Relaxed surfaces of Rh4AlMg3 (Im-3m)

Miller indices refer to the conventional cell with roughly a = 6.1 Å. A slab's termination, or an adsorbate's site, needn't be the most stable one. Unless it was free, the lattice is the bulk crystal's, which may come from another functional.

A (110) slab (3 Al, 9 Mg and 12 Rh atoms), relaxed in r2SCAN with the first 8 atoms held:
24
Lattice="5.2879 0 0 -1.7626 4.9855 0 0 0 25.1338" pbc="T T F"
Al 0 0 11.488
Rh 2.644 0 11.488
Rh -0.881 2.493 11.488
Mg 1.763 2.493 11.488
Rh 0.881 1.246 13.646
Mg 3.525 1.246 13.646
Mg 0 3.739 13.646
Rh 2.644 3.739 13.646
Mg 0 0 7.035
Rh 2.644 0 7.215
Rh -0.881 2.493 7.215
Al 1.763 2.493 7.316
Rh 0.865 1.224 9.333
Mg 3.521 1.249 9.334
Mg 0.004 3.736 9.334
Rh 2.66 3.762 9.333
Al 1.763 2.493 15.681
Mg 0 0 15.795
Rh 2.644 0 15.854
Rh -0.881 2.493 15.854
Rh 1.004 1.42 17.791
Rh 2.521 3.566 17.791
Mg 3.678 1.138 18.117
Mg -0.153 3.847 18.117

A (100) slab (4 Al, 12 Mg and 16 Rh atoms), relaxed in r2SCAN with the first 16 atoms held:
32
Lattice="6.1059 0 0 0 6.1059 0 0 0 25.0253" pbc="T T F"
Rh 1.526 1.526 10.223
Rh 4.579 1.526 10.223
Rh 1.526 4.579 10.223
Rh 4.579 4.579 10.223
Al 0 0 11.749
Mg 3.053 0 11.749
Mg 0 3.053 11.749
Mg 3.053 3.053 11.749
Rh 1.526 1.526 13.276
Rh 4.579 1.526 13.276
Rh 1.526 4.579 13.276
Rh 4.579 4.579 13.276
Mg 0 0 14.802
Mg 3.053 0 14.802
Mg 0 3.053 14.802
Al 3.053 3.053 14.802
Rh 1.689 1.689 7.296
Rh 4.417 1.689 7.296
Rh 1.689 4.417 7.296
Rh 4.417 4.417 7.296
Mg 0 0 8.534
Mg 3.053 0 8.724
Mg 0 3.053 8.724
Al 3.053 3.053 8.855
Rh 1.548 1.548 16.397
Rh 4.558 1.548 16.397
Rh 1.548 4.558 16.397
Rh 4.558 4.558 16.397
Al 0 0 17.508
Mg 3.053 0 17.857
Mg 0 3.053 17.857
Mg 3.053 3.053 17.873

A (310) slab (6 Al, 18 Mg and 24 Rh atoms), relaxed in r2SCAN with the first 16 atoms held:
48
Lattice="6.1059 0 0 -3.053 9.6543 0 0 0 24.9597" pbc="T T F"
Mg 0 0.965 11.032
Mg 3.053 0.965 11.032
Rh -1.526 5.793 11.032
Rh 1.526 5.793 11.032
Al 0 3.862 11.997
Mg 3.053 3.862 11.997
Rh -1.526 8.689 11.997
Rh 1.526 8.689 11.997
Rh 1.526 1.931 12.963
Rh 4.579 1.931 12.963
Mg 0 6.758 12.963
Mg 3.053 6.758 12.963
Mg 0 0 13.928
Al 3.053 0 13.928
Rh -1.526 4.827 13.928
Rh 1.526 4.827 13.928
Mg 0 8.547 7.207
Mg 3.053 8.581 7.177
Rh 1.666 3.849 7.344
Rh 4.44 3.849 7.344
Mg 0 1.948 8.004
Rh -1.598 6.71 8.194
Rh 1.598 6.71 8.194
Al 3.053 1.973 8.294
Rh 1.524 0.022 9.005
Rh 4.582 0.022 9.005
Mg 0 4.827 9.083
Mg 3.053 4.808 9.217
Mg 0 7.734 10.039
Rh 1.49 2.884 10.074
Rh 4.616 2.884 10.074
Al 3.053 7.735 10.056
Mg 0 2.905 14.862
Mg 3.053 2.888 14.921
Rh -1.515 7.772 14.936
Rh 1.515 7.772 14.936
Al 3.053 5.824 15.681
Mg 0 5.807 15.799
Rh 1.563 0.932 15.944
Rh 4.543 0.932 15.944
Rh 1.559 3.952 16.835
Rh 4.547 3.952 16.835
Mg 3.053 8.719 16.938
Mg 0 8.569 16.992
Al 0 2.16 17.423
Rh -1.7 6.524 17.587
Rh 1.7 6.524 17.587
Mg 3.053 2.042 17.806

A (211) slab (5 Al, 15 Mg and 20 Rh atoms), relaxed in r2SCAN:
40
Lattice="5.2879 0 0 0 8.6351 0 0 0 26.8036" pbc="T T F"
Mg 0.078 2.192 7.15
Rh 2.749 1.853 7.346
Mg 3.356 4.301 8.245
Rh 0.889 0.046 8.456
Al 3.638 -0.001 8.618
Rh 0.696 4.346 8.591
Rh 4.466 6.437 9.582
Mg 1.815 6.514 9.606
Mg 1.762 2.184 9.707
Rh 4.413 2.213 9.676
Mg 0.009 0.014 10.925
Rh 2.645 0.012 10.945
Rh 2.675 4.351 10.88
Al 0.005 4.314 10.976
Mg 3.532 2.18 12.148
Mg 3.554 6.487 12.129
Rh 0.887 2.171 12.182
Rh 0.912 6.491 12.152
Al 1.763 0.006 13.402
Rh 4.407 0.009 13.402
Mg 1.763 4.337 13.402
Rh 4.407 4.334 13.402
Rh 2.638 2.171 14.622
Mg 5.281 2.18 14.655
Rh 2.613 6.491 14.651
Mg 5.259 6.487 14.675
Al 3.52 4.314 15.828
Rh 0.881 0.012 15.858
Mg 3.516 0.014 15.879
Rh 0.85 4.351 15.924
Mg 1.763 2.184 17.097
Rh 4.4 2.213 17.128
Rh 4.347 6.437 17.221
Mg 1.71 6.514 17.197
Al 5.175 -0.001 18.186
Rh 2.829 4.346 18.212
Rh 2.637 0.046 18.348
Mg 0.17 4.301 18.558
Rh 0.776 1.853 19.457
Mg 3.447 2.192 19.654
